Relaxed structures: Fm-3m KF(100) on P-3m1 SnS2(0001)

5 cells of KF(100) on 6 of SnS2(0001), with [011] along [11-20]; the film is strained by +2.1% and −1.8% in the plane and +0.2% along its normal. The learned potential PET-MAD placed the film on the substrate, for up to three pairs of terminations. DFT then relaxed up to 6 Å on each side of the interface, with the rest of the substrate held and the rest of the film rigid, and the same atoms of each slab alone.

The interface (35 F, 35 K, 48 S and 24 Sn atoms), relaxed in r2SCAN+rVV10:
142
Lattice="3.6639 0 0 0 19.0385 0 0 0 53.76" pbc="T T F"
S 1.834 1.06 6.976
S 0.002 4.234 6.976
S 1.834 7.407 6.976
S 0.002 10.58 6.976
S 1.834 13.753 6.976
S 0.002 16.926 6.976
Sn 0.002 0.003 8.44
Sn 1.834 3.176 8.44
Sn 0.002 6.349 8.44
Sn 1.834 9.523 8.44
Sn 0.002 12.696 8.44
Sn 1.834 15.869 8.44
S 0 2.118 9.903
S 1.832 5.292 9.903
S 0 8.465 9.903
S 1.832 11.638 9.903
S 0 14.811 9.903
S 1.832 17.984 9.903
S 1.832 1.058 12.9
S 0 4.231 12.9
S 1.832 7.404 12.9
S 0 10.577 12.9
S 1.832 13.75 12.9
S 0 16.923 12.9
Sn 0 0 14.364
Sn 1.832 3.173 14.364
Sn 0 6.346 14.364
Sn 1.832 9.519 14.364
Sn 0 12.692 14.364
Sn 1.832 15.865 14.364
S 0 2.115 15.828
S 1.832 5.288 15.828
S 0 8.461 15.828
S 1.832 11.635 15.828
S 0 14.808 15.828
S 1.832 17.981 15.828
S 1.832 1.058 18.828
S 0 4.231 18.828
S 1.832 7.404 18.828
S 0 10.577 18.828
S 1.832 13.75 18.828
S 0 16.923 18.828
Sn 0 0 20.292
Sn 1.832 3.173 20.292
Sn 0 6.346 20.292
Sn 1.832 9.519 20.292
Sn 0 12.692 20.292
Sn 1.832 15.865 20.292
S 0 2.115 21.756
S 1.832 5.288 21.756
S 0 8.461 21.756
S 1.832 11.635 21.756
S 0 14.808 21.756
S 1.832 17.981 21.756
S 1.841 1.044 24.789
S 0.002 4.222 24.776
S 1.843 7.403 24.77
S 3.663 10.568 24.774
S 1.841 13.742 24.785
S 0.004 16.908 24.793
Sn 1.834 3.173 26.242
Sn 0.01 6.348 26.231
Sn 1.835 9.518 26.245
Sn 0.007 12.679 26.244
Sn 0.011 19.025 26.249
Sn 1.837 15.853 26.261
S 0.004 2.113 27.699
S 1.837 5.297 27.704
S 0.011 8.462 27.71
S 1.83 11.629 27.717
S 0.008 14.796 27.718
S 1.842 17.97 27.722
F 2.265 0.457 30.917
K 0.444 2.358 30.948
F 2.271 4.254 30.929
K 0.424 6.164 30.865
F 2.254 8.069 30.893
K 0.438 9.976 30.882
K 0.445 13.776 30.915
F 2.257 15.683 30.902
K 0.419 17.587 30.873
F 2.284 11.879 30.95
K 2.268 0.447 33.531
F 0.436 2.356 33.547
K 2.268 4.268 33.534
F 0.435 6.167 33.51
K 2.268 8.067 33.515
F 0.437 9.968 33.517
K 2.27 11.873 33.54
F 0.437 13.784 33.532
K 2.268 15.687 33.523
F 0.435 17.587 33.515
F 2.269 0.453 36.167
K 0.437 2.357 36.167
F 2.269 4.261 36.167
K 0.437 6.165 36.167
F 2.269 8.069 36.167
K 0.437 9.973 36.167
F 2.269 11.877 36.167
K 0.437 13.78 36.167
F 2.269 15.684 36.167
K 0.437 17.588 36.167
K 2.269 0.453 38.81
F 0.437 2.357 38.81
K 2.269 4.261 38.81
F 0.437 6.165 38.81
K 2.269 8.069 38.81
F 0.437 9.973 38.81
K 2.269 11.877 38.81
F 0.437 13.78 38.81
K 2.269 15.684 38.81
F 0.437 17.588 38.81
F 2.269 0.453 41.453
K 0.437 2.357 41.453
F 2.269 4.261 41.453
K 0.437 6.165 41.453
F 2.269 8.069 41.453
K 0.437 9.973 41.453
F 2.269 11.877 41.453
K 0.437 13.78 41.453
F 2.269 15.684 41.453
K 0.437 17.588 41.453
K 2.279 0.461 44.097
F 0.44 2.361 44.11
K 2.279 4.268 44.097
F 0.44 6.169 44.11
K 2.279 8.076 44.097
F 0.44 9.977 44.11
K 2.279 11.884 44.097
F 0.44 13.784 44.11
K 2.279 15.691 44.097
F 0.44 17.592 44.11
F 2.269 0.452 46.721
K 0.438 2.357 46.743
F 2.269 4.259 46.721
K 0.438 6.164 46.743
F 2.269 8.067 46.721
K 0.438 9.972 46.743
F 2.269 11.875 46.721
K 0.438 13.78 46.743
F 2.269 15.682 46.721
K 0.438 17.587 46.743

The strained slab of Fm-3m KF(100) alone (35 F and 35 K atoms), relaxed in r2SCAN+rVV10:
70
Lattice="3.6639 0 0 0 19.0385 0 0 0 30.24" pbc="T T F"
F 2.273 0.455 7.205
K 0.442 2.359 7.187
F 2.273 4.263 7.205
K 0.442 6.167 7.187
F 2.273 8.071 7.205
K 0.442 9.975 7.187
F 2.273 11.878 7.205
K 0.442 13.782 7.187
F 2.273 15.686 7.205
K 0.442 17.59 7.187
K 2.273 0.456 9.835
F 0.441 2.36 9.827
K 2.273 4.263 9.835
F 0.441 6.168 9.827
K 2.273 8.071 9.835
F 0.441 9.975 9.827
K 2.273 11.879 9.835
F 0.441 13.783 9.827
K 2.273 15.686 9.835
F 0.441 17.591 9.827
F 2.274 0.456 12.477
K 0.442 2.359 12.477
F 2.274 4.263 12.477
K 0.442 6.167 12.477
F 2.274 8.071 12.477
K 0.442 9.975 12.477
F 2.274 11.879 12.477
K 0.442 13.782 12.477
F 2.274 15.686 12.477
K 0.442 17.59 12.477
K 2.274 0.456 15.12
F 0.442 2.359 15.12
K 2.274 4.263 15.12
F 0.442 6.167 15.12
K 2.274 8.071 15.12
F 0.442 9.975 15.12
K 2.274 11.879 15.12
F 0.442 13.782 15.12
K 2.274 15.686 15.12
F 0.442 17.59 15.12
F 2.274 0.456 17.763
K 0.442 2.359 17.763
F 2.274 4.263 17.763
K 0.442 6.167 17.763
F 2.274 8.071 17.763
K 0.442 9.975 17.763
F 2.274 11.879 17.763
K 0.442 13.782 17.763
F 2.274 15.686 17.763
K 0.442 17.59 17.763
K 2.283 0.463 20.407
F 0.444 2.363 20.42
K 2.283 4.271 20.407
F 0.444 6.171 20.42
K 2.283 8.078 20.407
F 0.444 9.979 20.42
K 2.283 11.886 20.407
F 0.444 13.787 20.42
K 2.283 15.694 20.407
F 0.444 17.594 20.42
F 2.273 0.454 23.03
F 2.273 4.261 23.03
F 2.273 8.069 23.03
F 2.273 11.877 23.03
F 2.273 15.685 23.03
K 0.442 2.359 23.053
K 0.442 6.167 23.053
K 0.442 9.974 23.053
K 0.442 13.782 23.053
K 0.442 17.59 23.053
